Relaxed structures from a DFT study of a C vacancy near the interface of SiO2 on 4H-SiC(11-20)

They can include metastable forms and reference structures, such as a clean host or a free molecule. Learned potentials proposed many of the starting structures, and made any amorphous part.

A periodic cell (C79H4O57Si106, charge -2), relaxed in r2SCAN:
246
Lattice="10.6618 0 0 0 10.0772 0 0.455 0.5969 26.1351" pbc="T T T"
C 8.101 2.115 0.523
Si 2.81 0.157 0.583
C 2.815 2.086 0.568
C 4.564 7.088 0.639
C 6.431 9.518 0.606
Si 8.127 0.207 0.724
Si 4.575 5.201 0.718
C 10.059 7.224 0.742
Si 6.361 7.624 0.669
C 1.09 9.523 0.749
Si 1.018 2.642 0.787
Si 6.322 2.718 0.782
C 0.935 4.538 0.785
C 6.337 4.592 0.818
Si 9.922 5.354 0.803
Si 1.185 7.68 0.893
C 3.682 9.623 2.102
Si 5.451 0.131 2.156
Si 0.15 0.18 2.25
C 5.448 2.027 2.249
Si 3.689 2.685 2.177
Si 9.008 2.725 2.16
C 3.687 4.561 2.22
C 7.293 7.089 2.213
Si 3.737 7.726 2.248
Si 9.057 7.779 2.247
C 9.022 9.664 2.24
C 0.11 2.066 2.268
C 9.03 4.618 2.28
Si 1.92 5.178 2.297
Si 7.247 5.211 2.325
C 1.997 7.048 2.368
Si 2.943 0.239 3.728
C 2.77 2.134 3.705
C 8.111 2.076 3.729
C 4.645 7.049 3.729
C 6.304 9.588 3.697
Si 8.059 0.178 3.779
Si 6.303 2.626 3.819
Si 1.01 2.711 3.794
C 6.347 4.538 3.82
C 1.02 4.597 3.828
Si 4.587 5.188 3.774
Si 9.916 5.233 3.818
C 9.942 7.135 3.792
Si 6.38 7.742 3.752
Si 1.083 7.758 3.839
C 1.096 9.639 3.781
Si 0.161 0.184 5.311
C 5.379 2.009 5.321
C 0.128 2.079 5.33
Si 3.665 2.703 5.295
Si 9.004 2.688 5.294
C 3.687 4.593 5.32
C 9.018 4.584 5.336
Si 7.232 5.2 5.338
Si 1.941 5.253 5.342
C 7.254 7.101 5.312
Si 9.024 7.747 5.318
Si 3.868 7.781 5.311
C 9.013 9.631 5.301
Si 4.833 10.017 5.29
C 1.997 7.165 5.353
Si 8.055 0.158 6.814
C 8.103 2.056 6.834
Si 6.301 2.636 6.826
C 1.076 9.644 6.845
C 6.284 9.591 6.848
Si 2.928 0.232 6.854
C 2.771 2.132 6.873
Si 1.014 2.716 6.871
C 6.351 4.545 6.871
C 1.024 4.609 6.872
Si 4.586 5.192 6.866
Si 9.914 5.229 6.858
C 4.615 7.05 6.893
C 9.937 7.126 6.853
Si 6.357 7.738 6.856
Si 1.07 7.764 6.859
C 5.445 2.052 8.411
C 10.777 2.077 8.412
Si 3.671 2.696 8.39
Si 8.997 2.684 8.371
C 3.69 4.577 8.417
C 9.023 4.577 8.393
Si 1.921 5.22 8.404
Si 7.244 5.199 8.388
C 1.929 7.114 8.411
C 7.268 7.091 8.395
Si 3.71 7.732 8.383
Si 9.032 7.738 8.381
C 9.012 9.626 8.372
Si 5.457 10.225 8.383
Si 10.805 10.259 8.371
C 3.686 9.613 8.466
C 2.78 2.058 9.931
C 8.115 2.065 9.932
Si 1.01 2.693 9.949
Si 6.336 2.681 9.932
C 6.36 4.571 9.946
Si 4.588 5.21 9.931
Si 9.916 5.211 9.917
C 4.6 7.1 9.926
C 9.928 7.107 9.929
Si 1.037 7.738 9.93
Si 6.376 7.728 9.915
C 1.007 9.628 9.946
C 6.354 9.616 9.949
Si 2.79 10.241 9.947
Si 8.126 10.244 9.912
C 1.029 4.582 9.953
Si 3.665 2.68 11.445
Si 3.71 7.718 11.44
C 5.441 2.065 11.498
C 10.77 2.083 11.526
Si 8.999 2.691 11.46
C 3.697 4.564 11.479
C 9.035 4.58 11.465
Si 1.931 5.213 11.479
Si 7.257 5.206 11.464
C 1.933 7.107 11.474
C 7.285 7.102 11.459
Si 9.053 7.737 11.458
C 3.677 9.605 11.503
C 9.008 9.623 11.467
Si 5.445 10.248 11.468
Si 10.781 10.26 11.478
C 2.733 2.036 12.939
C 4.652 7.036 12.923
C 8.082 2.047 13.006
Si 6.328 2.687 13.044
C 6.379 4.57 13.034
Si 4.598 5.16 13.011
Si 9.95 5.231 12.972
C 9.956 7.114 13.016
Si 1.075 7.746 13.015
Si 6.387 7.739 12.96
C 0.998 9.622 13.028
C 6.307 9.629 13.013
Si 2.766 10.232 13.017
Si 8.085 10.226 12.992
Si 1.016 2.725 13.069
C 1.081 4.623 13.063
Si 8.97 2.731 14.447
Si 3.86 7.681 14.414
Si 3.566 2.595 14.454
C 9.037 4.611 14.49
Si 7.285 5.3 14.503
C 2.075 7.207 14.547
C 7.265 7.16 14.515
Si 9.023 7.703 14.533
C 3.72 9.523 14.514
C 8.989 9.558 14.482
Si 10.697 10.217 14.521
C 5.355 2.039 14.582
C 10.714 2.036 14.6
C 3.725 4.499 14.606
Si 1.99 5.326 14.606
Si 5.451 10.22 14.596
H 8.494 9.933 15.385
H 2.878 2.088 15.659
O 0.961 5.055 15.842
O 4.761 7.26 15.757
O 5.475 2.697 15.899
O 6.438 5.01 15.876
Si 10.014 5.314 15.92
O 9.701 6.925 15.868
O 0.565 9.472 15.882
O 3.068 9.465 15.852
O 6.2 9.465 15.862
O 8.442 2.345 15.976
O 0.331 2.428 16.015
Si 4.989 4.288 15.995
Si 6.299 7.816 15.979
Si 1.782 8.404 15.969
Si 9.674 2.809 16.951
O 9.599 4.429 17.233
O 4.359 4.617 17.438
O 6.947 7.478 17.438
O 1.646 7.595 17.357
O 9.659 2.068 18.355
Si 7.172 8.114 18.921
Si 4.559 4.272 18.992
Si 1.734 7.784 18.951
O 8.616 8.867 18.983
O 3.314 8.032 19.211
O 5.867 9.053 19.151
O 3.985 2.813 19.293
O 6.128 4.295 19.356
O 0.64 8.913 19.364
O 3.722 10.428 19.614
O 1.408 6.461 19.836
Si 9.316 2.107 19.929
O 3.766 5.324 19.902
Si 4.413 9.017 19.855
Si 9.843 9.199 20.015
O 7.202 7.068 20.144
O 7.764 2.434 20.186
Si 3.303 1.734 20.255
O 1.709 1.969 20.261
O 9.698 0.654 20.473
O 10.177 3.201 20.739
Si 6.872 3.685 20.663
Si 2.477 5.695 20.797
Si 0.998 2.963 21.324
O 7.744 4.857 21.329
O 1.765 4.383 21.387
O 9.74 8.385 21.394
O 4.599 8.637 21.411
Si 7.179 6.343 21.594
O 5.784 3.254 21.747
O 3.727 1.764 21.806
O 3.018 6.61 22.019
O 5.655 6.345 22.147
Si 4.414 7.359 22.393
Si 5.003 2.205 22.683
O 8.112 7.004 22.728
O 1.018 2.295 22.8
Si 8.996 8.352 22.83
O 5.926 0.933 22.97
O 8.006 9.591 23.098
Si 7.213 0.665 23.925
O 8.087 2.036 23.92
O 4.418 7.879 23.904
O 4.525 2.907 24.034
O 10.04 3.772 24.035
O 10.136 8.277 23.972
Si 0.858 3.141 24.179
O 2.226 4.029 24.323
O 7.604 4.569 24.432
Si 8.649 3.306 24.767
Si 3.634 3.676 25.135
Si 3.97 8.361 25.379
Si 10.301 8.979 25.423
O 3.845 9.999 25.404
O 6.487 10.445 25.358
O 4.325 5.104 25.517
Si 7.774 5.789 25.525
O 7.463 7.413 25.457
O 0.955 9.966 25.524
O 9.145 10.117 25.512
O 0.753 2.466 25.643
H 6.023 2.886 25.735
O 9.386 5.64 25.69
O 2.48 7.749 25.698
H 1.916 5.535 26.052

A periodic cell (C79H4O57Si106, charge -2), relaxed in r2SCAN:
246
Lattice="10.6618 0 0 0 10.0772 0 0.455 0.5969 26.1351" pbc="T T T"
C 8.146 2.089 0.525
C 2.859 2.026 0.626
C 6.474 9.492 0.597
Si 2.869 0.099 0.726
Si 8.181 0.181 0.717
Si 4.597 5.144 0.742
C 4.584 7.029 0.654
C 10.088 7.19 0.741
Si 6.371 7.597 0.655
Si 1.063 2.589 0.809
Si 6.363 2.689 0.789
C 0.966 4.49 0.792
C 6.369 4.561 0.821
Si 9.958 5.321 0.797
C 1.149 9.47 0.807
Si 1.216 7.632 0.92
Si 5.482 0.106 2.156
Si 9.07 2.699 2.154
C 7.303 7.086 2.203
Si 9.077 7.753 2.235
C 9.092 9.639 2.224
Si 0.23 0.129 2.3
C 0.165 2.016 2.291
C 5.5 2.003 2.266
Si 3.717 2.592 2.259
C 3.707 4.495 2.251
C 9.058 4.593 2.271
Si 1.941 5.124 2.316
Si 7.28 5.206 2.31
Si 3.757 7.696 2.263
C 3.749 9.562 2.261
C 2.012 6.995 2.397
Si 8.169 0.175 3.739
C 8.165 2.07 3.718
C 4.655 7.029 3.74
Si 6.393 7.723 3.744
C 6.442 9.599 3.671
C 2.845 1.997 3.817
Si 1.078 2.617 3.831
Si 6.387 2.678 3.783
C 1.031 4.516 3.831
C 6.38 4.559 3.805
Si 4.601 5.17 3.778
Si 9.934 5.191 3.813
C 9.917 7.09 3.784
Si 1.043 7.711 3.847
C 1.087 9.569 3.855
Si 3.121 10.007 4.284
Si 5.401 0.228 5.13
Si 3.62 7.773 5.171
Si 0.133 0.144 5.323
C 0.131 2.044 5.348
C 5.504 2.122 5.313
Si 3.696 2.695 5.309
Si 9.031 2.686 5.291
C 3.691 4.584 5.322
C 9.02 4.575 5.334
Si 1.905 5.184 5.346
Si 7.245 5.214 5.328
C 7.249 7.107 5.302
Si 9.016 7.736 5.306
C 9.003 9.623 5.303
C 1.873 7.041 5.365
Si 2.705 0.23 6.725
Si 8.075 0.187 6.807
C 8.117 2.082 6.84
Si 6.348 2.721 6.839
Si 4.558 5.257 6.828
C 4.538 7.165 6.788
Si 6.312 7.767 6.797
C 6.281 9.647 6.771
C 2.769 2.134 6.87
Si 1.004 2.702 6.876
C 0.998 4.581 6.888
C 6.339 4.613 6.866
Si 9.897 5.224 6.858
C 9.886 7.115 6.86
Si 1.004 7.739 6.861
C 0.94 9.62 6.901
Si 5.408 0.199 8.317
Si 3.661 7.772 8.324
C 3.639 9.651 8.323
C 5.435 2.096 8.382
C 10.757 2.08 8.421
Si 3.655 2.728 8.37
Si 8.991 2.709 8.378
C 3.676 4.619 8.389
C 8.994 4.6 8.395
Si 1.896 5.232 8.396
Si 7.22 5.244 8.382
C 1.893 7.125 8.402
C 7.209 7.138 8.363
Si 8.984 7.756 8.37
C 8.95 9.64 8.381
Si 10.734 10.262 8.392
C 2.762 2.089 9.909
C 8.088 2.091 9.927
Si 0.988 2.713 9.943
Si 6.313 2.715 9.919
C 1.003 4.602 9.948
C 6.332 4.607 9.932
Si 4.558 5.244 9.91
Si 9.89 5.234 9.912
C 4.556 7.136 9.881
C 9.889 7.13 9.917
Si 1.002 7.757 9.917
Si 6.328 7.763 9.887
C 0.975 9.646 9.938
C 6.297 9.651 9.896
Si 2.756 10.273 9.869
Si 8.074 10.272 9.901
Si 3.639 2.708 11.427
C 7.247 7.134 11.432
Si 3.673 7.744 11.405
Si 9.019 7.763 11.444
C 3.64 9.633 11.438
Si 5.405 10.279 11.43
C 5.415 2.095 11.478
C 10.743 2.106 11.52
Si 8.973 2.717 11.455
C 3.67 4.592 11.461
C 9.006 4.606 11.457
Si 1.902 5.236 11.47
Si 7.228 5.236 11.451
C 1.898 7.13 11.459
C 8.971 9.649 11.45
Si 10.75 10.283 11.468
C 2.707 2.062 12.919
C 4.619 7.064 12.892
Si 6.354 7.767 12.936
C 8.054 2.074 13
Si 6.3 2.714 13.027
C 6.35 4.598 13.019
Si 4.569 5.187 12.995
Si 9.921 5.256 12.964
C 9.923 7.14 13.002
Si 1.044 7.77 13.001
C 0.967 9.646 13.015
C 6.273 9.657 12.977
Si 2.735 10.258 12.971
Si 8.053 10.253 12.977
Si 0.988 2.749 13.06
C 1.053 4.648 13.054
Si 3.538 2.62 14.436
Si 8.944 2.755 14.444
Si 3.83 7.706 14.387
C 9.007 4.636 14.481
Si 7.256 5.327 14.49
C 2.047 7.232 14.53
C 7.232 7.188 14.495
Si 8.992 7.729 14.519
C 3.692 9.547 14.469
C 8.957 9.585 14.467
Si 10.669 10.239 14.514
C 5.326 2.065 14.56
C 10.69 2.061 14.594
C 3.698 4.525 14.596
Si 1.962 5.351 14.596
Si 5.419 10.246 14.564
H 8.463 9.96 15.37
H 2.851 2.112 15.64
O 4.73 7.293 15.735
O 0.931 5.085 15.832
O 3.026 9.512 15.798
O 6.168 9.495 15.831
O 5.456 2.718 15.876
O 6.408 5.039 15.863
Si 9.985 5.341 15.911
O 9.668 6.952 15.855
O 0.527 9.482 15.874
O 8.421 2.369 15.975
O 0.309 2.454 16.008
Si 4.965 4.306 15.988
Si 6.269 7.847 15.963
Si 1.76 8.43 15.951
Si 9.654 2.836 16.95
O 9.574 4.457 17.224
O 1.662 7.619 17.34
O 4.353 4.617 17.442
O 6.923 7.517 17.423
O 9.651 2.103 18.357
Si 1.757 7.784 18.939
Si 7.173 8.129 18.917
Si 4.567 4.258 18.995
O 8.63 8.858 18.977
O 3.343 8.013 19.198
O 5.878 9.079 19.164
O 4.021 2.785 19.285
O 6.135 4.293 19.36
O 0.661 8.913 19.351
O 3.688 10.409 19.614
O 1.429 6.462 19.826
Si 9.32 2.113 19.936
O 3.765 5.29 19.918
Si 4.418 9.017 19.858
Si 9.863 9.195 20.004
O 7.199 7.075 20.135
O 7.77 2.434 20.204
Si 3.319 1.729 20.259
O 1.731 2 20.267
O 9.712 0.652 20.451
Si 6.877 3.689 20.673
O 10.183 3.195 20.759
Si 2.482 5.695 20.807
Si 1.007 2.97 21.343
O 7.751 4.867 21.323
O 1.75 4.403 21.417
O 9.78 8.386 21.387
O 4.601 8.645 21.415
Si 7.196 6.356 21.592
O 3.763 1.746 21.804
O 5.794 3.264 21.768
O 3.036 6.615 22.019
O 5.678 6.369 22.163
Si 4.426 7.372 22.405
Si 5.037 2.183 22.69
O 8.154 7.001 22.714
O 1.046 2.276 22.806
Si 9.047 8.344 22.83
O 5.981 0.919 22.95
O 8.056 9.579 23.098
Si 7.26 0.655 23.919
O 8.14 2.021 23.914
O 4.42 7.899 23.915
O 10.193 8.269 23.968
O 4.564 2.833 24.067
O 10.094 3.752 24.06
Si 0.903 3.099 24.204
O 2.283 3.963 24.354
O 7.64 4.54 24.431
Si 8.694 3.286 24.773
Si 3.682 3.599 25.179
O 7.479 7.382 25.448
Si 3.994 8.327 25.417
Si 10.362 8.96 25.429
O 6.538 10.443 25.353
O 4.362 5.038 25.541
Si 7.798 5.761 25.523
O 3.918 9.962 25.531
O 9.202 10.095 25.505
O 1.019 9.94 25.571
O 0.792 2.419 25.663
H 6.065 2.85 25.746
O 9.41 5.618 25.691
O 2.503 7.711 25.714
H 1.958 5.483 26.063

A periodic cell (C79H4O57Si106, charge -1, net moment 1 μB), relaxed in r2SCAN:
246
Lattice="10.6618 0 0 0 10.0772 0 0.455 0.5969 26.1351" pbc="T T T"
C 8.117 2.086 0.525
C 2.833 2.03 0.609
C 4.556 7.027 0.639
C 6.434 9.49 0.607
Si 2.823 0.11 0.665
Si 8.138 0.181 0.716
Si 4.575 5.138 0.728
C 10.056 7.19 0.738
Si 6.345 7.594 0.652
Si 1.033 2.594 0.789
Si 6.341 2.692 0.781
C 0.94 4.492 0.781
C 6.346 4.563 0.818
Si 9.93 5.32 0.788
C 1.105 9.473 0.781
Si 1.183 7.63 0.898
Si 9.04 2.701 2.147
Si 5.461 0.114 2.167
Si 3.703 2.59 2.234
C 3.684 4.489 2.247
C 7.273 7.091 2.207
Si 3.734 7.672 2.233
Si 9.046 7.75 2.23
C 3.708 9.563 2.211
C 9.036 9.637 2.232
Si 0.164 0.137 2.26
C 0.139 2.019 2.279
C 5.48 2.004 2.266
C 9.034 4.593 2.267
Si 1.918 5.119 2.299
Si 7.256 5.207 2.307
C 1.987 6.993 2.377
C 8.146 2.072 3.723
C 4.633 7.035 3.723
C 6.369 9.605 3.722
Si 8.131 0.179 3.762
C 2.833 1.946 3.809
Si 1.05 2.613 3.82
Si 6.37 2.678 3.785
C 1.022 4.51 3.821
C 6.361 4.56 3.807
Si 4.583 5.168 3.772
Si 9.915 5.186 3.806
C 9.896 7.088 3.776
Si 1.013 7.692 3.825
Si 6.371 7.723 3.753
C 1.042 9.569 3.805
Si 2.95 9.969 3.96
Si 3.58 7.798 5.112
Si 0.137 0.153 5.322
Si 5.399 0.241 5.272
C 0.126 2.047 5.345
C 5.491 2.121 5.325
Si 3.69 2.683 5.311
Si 9.021 2.691 5.295
C 3.678 4.577 5.31
C 9.014 4.579 5.334
Si 1.897 5.184 5.338
Si 7.238 5.218 5.33
C 1.86 7.05 5.344
C 7.242 7.112 5.302
Si 9.011 7.736 5.31
C 9.008 9.625 5.307
Si 2.818 0.239 6.814
Si 8.105 0.194 6.831
C 8.119 2.09 6.845
Si 4.55 5.271 6.816
C 4.523 7.207 6.756
Si 6.319 7.771 6.807
C 6.323 9.651 6.822
C 2.781 2.13 6.869
Si 1.007 2.704 6.877
Si 6.348 2.731 6.857
C 1.004 4.585 6.881
C 6.333 4.625 6.866
Si 9.9 5.228 6.859
C 9.895 7.123 6.856
Si 1.016 7.743 6.858
C 1.011 9.63 6.868
Si 3.672 7.777 8.336
Si 5.443 0.204 8.367
Si 10.778 0.192 8.389
C 5.448 2.102 8.395
C 10.773 2.085 8.419
Si 3.671 2.738 8.381
Si 9.002 2.715 8.386
C 3.684 4.631 8.383
C 9.003 4.606 8.394
Si 1.902 5.238 8.398
Si 7.227 5.249 8.389
C 1.902 7.132 8.397
C 7.217 7.142 8.365
Si 8.999 7.759 8.376
C 8.992 9.645 8.384
C 3.673 9.655 8.387
C 2.778 2.099 9.914
C 8.106 2.096 9.931
Si 6.331 2.721 9.935
C 1.014 4.608 9.946
C 6.345 4.612 9.935
Si 4.571 5.249 9.916
Si 9.901 5.24 9.918
C 4.572 7.14 9.881
C 9.902 7.135 9.918
Si 1.016 7.761 9.923
Si 6.346 7.766 9.9
C 1 9.652 9.94
C 6.33 9.655 9.919
Si 2.778 10.281 9.911
Si 8.107 10.277 9.915
Si 1.002 2.72 9.95
Si 3.656 2.715 11.438
C 7.263 7.138 11.437
Si 3.688 7.749 11.415
C 5.431 2.1 11.486
C 10.76 2.111 11.52
Si 8.99 2.722 11.463
C 3.684 4.598 11.461
C 9.02 4.611 11.459
Si 1.915 5.242 11.475
Si 7.242 5.241 11.46
C 1.913 7.136 11.459
Si 9.035 7.767 11.453
C 3.662 9.638 11.462
C 8.993 9.654 11.458
Si 5.428 10.285 11.453
Si 10.769 10.288 11.476
C 2.723 2.067 12.924
C 4.634 7.069 12.895
Si 6.37 7.771 12.947
C 8.071 2.078 13.002
Si 6.318 2.719 13.039
C 6.365 4.603 13.023
Si 4.584 5.192 13.002
Si 9.936 5.262 12.97
C 9.939 7.144 13.005
Si 1.059 7.775 13.008
C 0.985 9.651 13.018
C 6.292 9.661 12.992
Si 2.752 10.264 12.993
Si 8.071 10.258 12.989
Si 1.005 2.755 13.067
C 1.068 4.653 13.055
Si 3.555 2.625 14.445
Si 8.96 2.76 14.448
Si 3.844 7.711 14.394
C 9.023 4.641 14.484
Si 7.272 5.331 14.497
C 2.061 7.236 14.532
C 7.248 7.191 14.5
Si 9.007 7.733 14.527
C 3.707 9.552 14.487
C 8.975 9.588 14.474
Si 10.685 10.245 14.52
C 5.343 2.069 14.57
C 10.705 2.066 14.597
C 3.712 4.53 14.596
Si 1.978 5.356 14.601
Si 5.436 10.25 14.582
H 8.481 9.964 15.378
H 2.862 2.115 15.644
O 4.744 7.289 15.734
O 0.947 5.086 15.833
O 3.048 9.504 15.817
O 6.184 9.493 15.843
O 5.463 2.723 15.885
O 6.422 5.04 15.866
Si 10 5.343 15.918
O 9.685 6.954 15.858
O 0.548 9.491 15.875
O 8.433 2.372 15.974
O 0.322 2.458 16.009
Si 4.976 4.313 15.994
Si 6.282 7.844 15.97
Si 1.772 8.431 15.961
Si 9.666 2.835 16.953
O 9.587 4.456 17.228
O 1.655 7.616 17.344
O 4.351 4.628 17.44
O 6.929 7.503 17.426
O 9.659 2.093 18.354
Si 1.741 7.778 18.944
Si 7.165 8.122 18.918
Si 4.553 4.259 18.991
O 8.617 8.86 18.977
O 3.324 8.007 19.208
O 5.864 9.064 19.157
O 4.001 2.786 19.272
O 6.12 4.291 19.361
O 0.645 8.905 19.359
O 3.684 10.407 19.61
O 1.408 6.451 19.823
Si 9.311 2.106 19.928
O 3.75 5.288 19.917
Si 4.406 9.011 19.854
Si 9.846 9.194 20.005
O 7.194 7.069 20.138
Si 3.3 1.727 20.242
O 7.758 2.427 20.185
O 1.712 1.992 20.253
O 9.701 0.65 20.457
Si 6.868 3.678 20.664
O 10.166 3.193 20.757
Si 2.464 5.687 20.801
Si 0.991 2.964 21.329
O 7.739 4.854 21.325
O 1.739 4.393 21.418
O 9.745 8.384 21.389
O 4.593 8.639 21.412
Si 7.178 6.34 21.586
O 3.734 1.753 21.794
O 5.793 3.243 21.765
O 3.014 6.609 22.017
O 5.658 6.35 22.154
Si 4.409 7.359 22.387
Si 5.01 2.178 22.676
O 8.123 6.986 22.723
O 1.024 2.269 22.797
Si 9.008 8.333 22.824
O 5.932 0.902 22.964
O 8.013 9.562 23.119
Si 7.215 0.643 23.921
O 8.099 2.006 23.922
O 4.407 7.88 23.904
O 10.154 8.257 23.967
O 4.54 2.839 24.055
O 10.061 3.742 24.056
Si 0.873 3.093 24.186
O 2.247 3.968 24.352
O 7.607 4.532 24.432
Si 8.661 3.277 24.761
Si 3.653 3.607 25.153
Si 3.966 8.316 25.389
Si 10.321 8.952 25.417
O 6.494 10.447 25.369
O 4.334 5.04 25.534
Si 7.775 5.76 25.512
O 7.457 7.383 25.454
O 0.985 9.928 25.548
O 3.883 9.954 25.502
O 9.166 10.089 25.518
O 0.768 2.413 25.652
H 6.032 2.85 25.747
O 9.386 5.616 25.684
O 2.474 7.707 25.702
H 1.927 5.485 26.049

A periodic cell (C79H4O57Si106, charge -1, net moment 1 μB), relaxed in r2SCAN:
246
Lattice="10.6618 0 0 0 10.0772 0 0.455 0.5969 26.1351" pbc="T T T"
C 8.087 2.105 0.522
Si 2.786 0.146 0.577
C 2.805 2.07 0.571
C 4.542 7.069 0.627
C 6.407 9.507 0.615
Si 8.1 0.2 0.719
Si 4.56 5.181 0.71
C 10.036 7.215 0.736
Si 6.337 7.614 0.659
C 1.063 9.51 0.74
Si 1.005 2.629 0.774
Si 6.312 2.712 0.775
C 0.92 4.525 0.775
C 6.325 4.586 0.814
Si 9.908 5.344 0.789
Si 1.163 7.665 0.878
Si 9.001 2.719 2.147
C 3.666 9.603 2.106
Si 5.429 0.13 2.167
Si 0.108 0.169 2.226
Si 3.68 2.654 2.181
C 3.673 4.537 2.223
C 7.266 7.097 2.215
Si 3.718 7.704 2.222
Si 9.034 7.768 2.236
C 8.98 9.654 2.241
C 5.444 2.021 2.254
C 0.102 2.053 2.263
C 9.016 4.612 2.27
Si 1.905 5.159 2.283
Si 7.235 5.212 2.315
C 1.978 7.031 2.356
Si 2.849 0.123 3.704
C 2.781 2.058 3.732
C 8.112 2.077 3.729
C 4.629 7.049 3.712
Si 8.06 0.185 3.789
Si 6.318 2.644 3.802
Si 1.009 2.68 3.792
C 6.341 4.545 3.816
C 1.014 4.569 3.816
Si 4.575 5.18 3.763
Si 9.906 5.216 3.806
C 9.915 7.117 3.779
Si 1.042 7.73 3.815
Si 6.364 7.735 3.757
C 1.028 9.611 3.751
C 6.264 9.602 3.76
Si 3.77 7.78 5.22
Si 0.16 0.179 5.303
C 5.41 2.032 5.326
C 0.128 2.071 5.329
Si 3.666 2.7 5.296
Si 9.008 2.693 5.293
C 3.683 4.588 5.308
C 9.016 4.585 5.331
Si 1.925 5.231 5.329
Si 7.234 5.205 5.332
C 1.954 7.136 5.329
C 7.249 7.105 5.307
Si 9.022 7.743 5.312
C 9.015 9.631 5.302
Si 5.099 10.16 5.417
Si 8.099 0.174 6.827
C 8.113 2.07 6.837
Si 6.323 2.671 6.845
Si 4.576 5.222 6.845
C 4.587 7.111 6.834
C 9.937 7.132 6.845
Si 6.355 7.739 6.844
Si 1.071 7.763 6.85
C 1.123 9.648 6.814
Si 2.99 0.268 6.858
C 2.784 2.144 6.871
Si 1.017 2.717 6.868
C 1.024 4.607 6.867
C 6.347 4.573 6.865
Si 9.916 5.233 6.854
C 6.318 9.611 6.854
Si 0.175 0.192 8.363
C 5.457 2.071 8.41
C 10.791 2.084 8.408
Si 3.683 2.721 8.393
Si 9.011 2.698 8.377
C 3.698 4.603 8.402
C 9.027 4.59 8.389
Si 1.923 5.231 8.399
Si 7.248 5.216 8.389
C 1.932 7.125 8.398
C 7.264 7.11 8.381
Si 3.708 7.749 8.371
Si 9.038 7.747 8.376
C 9.038 9.636 8.366
Si 5.472 10.248 8.406
C 3.705 9.629 8.459
C 2.793 2.076 9.924
C 8.128 2.079 9.929
Si 1.021 2.707 9.949
Si 6.35 2.698 9.939
C 1.036 4.595 9.945
C 6.368 4.588 9.94
Si 4.595 5.226 9.928
Si 9.923 5.224 9.917
C 4.606 7.117 9.907
C 9.933 7.12 9.92
Si 1.044 7.749 9.926
Si 6.383 7.741 9.914
C 1.023 9.64 9.937
C 6.374 9.63 9.943
Si 2.802 10.259 9.948
Si 8.148 10.26 9.914
Si 3.676 2.696 11.446
Si 3.717 7.732 11.433
C 5.453 2.08 11.494
C 10.782 2.096 11.52
Si 9.012 2.705 11.462
C 3.706 4.579 11.47
C 9.044 4.593 11.46
Si 1.939 5.227 11.477
Si 7.266 5.22 11.465
C 1.94 7.121 11.463
C 7.292 7.117 11.45
Si 9.063 7.749 11.457
C 3.691 9.62 11.492
C 9.022 9.636 11.462
Si 5.458 10.264 11.47
Si 10.794 10.274 11.475
C 2.745 2.05 12.932
C 4.66 7.051 12.91
C 8.094 2.061 13.001
Si 6.34 2.701 13.045
C 6.388 4.584 13.028
Si 4.607 5.174 13.009
Si 9.959 5.245 12.971
C 9.965 7.127 13.009
Si 1.084 7.759 13.012
Si 6.396 7.752 12.957
C 1.01 9.635 13.019
C 6.319 9.643 13.007
Si 2.777 10.247 13.013
Si 8.097 10.24 12.992
Si 1.027 2.74 13.068
C 1.091 4.637 13.056
Si 8.982 2.745 14.445
Si 3.867 7.694 14.406
Si 3.577 2.607 14.452
C 9.046 4.624 14.485
Si 7.295 5.313 14.502
C 2.084 7.22 14.539
C 7.273 7.172 14.508
Si 9.032 7.715 14.531
C 3.73 9.535 14.507
C 9 9.571 14.477
Si 10.708 10.23 14.518
C 10.726 2.05 14.595
C 5.366 2.052 14.579
C 3.734 4.512 14.599
Si 2 5.339 14.603
Si 5.461 10.232 14.596
H 8.506 9.946 15.381
H 2.884 2.098 15.652
O 4.768 7.268 15.744
O 0.97 5.066 15.835
O 3.078 9.476 15.842
O 5.48 2.708 15.894
O 6.445 5.02 15.87
Si 10.024 5.325 15.92
O 9.711 6.936 15.862
O 0.576 9.484 15.874
O 6.21 9.473 15.856
O 0.341 2.44 16.009
O 8.451 2.355 15.969
Si 4.996 4.3 15.995
Si 6.305 7.824 15.976
Si 1.792 8.415 15.968
Si 9.683 2.817 16.949
O 9.608 4.437 17.228
O 4.359 4.627 17.432
O 6.947 7.478 17.432
O 1.648 7.605 17.35
O 9.67 2.071 18.349
Si 1.724 7.78 18.948
Si 7.163 8.112 18.918
Si 4.547 4.269 18.987
O 8.606 8.865 18.979
O 5.855 9.047 19.142
O 3.303 8.024 19.217
O 3.974 2.806 19.273
O 6.114 4.293 19.357
O 0.628 8.905 19.365
O 3.71 10.422 19.613
O 1.393 6.452 19.824
Si 9.309 2.104 19.919
O 3.749 5.313 19.9
Si 4.404 9.012 19.851
Si 9.831 9.197 20.011
O 7.19 7.065 20.142
Si 3.29 1.733 20.239
O 1.696 1.971 20.248
O 7.756 2.43 20.164
O 9.689 0.652 20.468
O 10.162 3.198 20.74
Si 6.866 3.676 20.654
Si 2.459 5.689 20.79
Si 0.985 2.96 21.314
O 7.735 4.849 21.325
O 1.747 4.381 21.393
O 9.714 8.386 21.392
O 4.596 8.632 21.407
Si 7.165 6.332 21.585
O 3.709 1.774 21.794
O 5.792 3.233 21.751
O 3.002 6.607 22.011
O 5.64 6.33 22.142
Si 4.401 7.35 22.377
Si 4.987 2.195 22.672
O 8.091 6.99 22.729
O 1.006 2.283 22.791
Si 8.971 8.341 22.824
O 5.89 0.91 22.979
O 7.976 9.571 23.12
Si 7.178 0.65 23.928
O 8.058 2.017 23.927
O 4.404 7.867 23.896
O 4.516 2.893 24.032
O 10.023 3.752 24.037
O 10.114 8.263 23.968
Si 0.843 3.122 24.169
O 2.209 4.012 24.329
O 7.583 4.553 24.431
Si 8.629 3.291 24.755
Si 3.621 3.659 25.125
Si 3.947 8.342 25.363
Si 10.281 8.967 25.41
O 3.826 9.981 25.412
O 6.455 10.449 25.376
O 4.309 5.086 25.516
Si 7.76 5.78 25.512
O 7.449 7.405 25.459
O 0.943 9.946 25.512
O 9.13 10.106 25.521
O 0.742 2.446 25.637
H 6.003 2.876 25.739
O 9.371 5.631 25.68
O 2.459 7.732 25.689
H 1.9 5.52 26.039
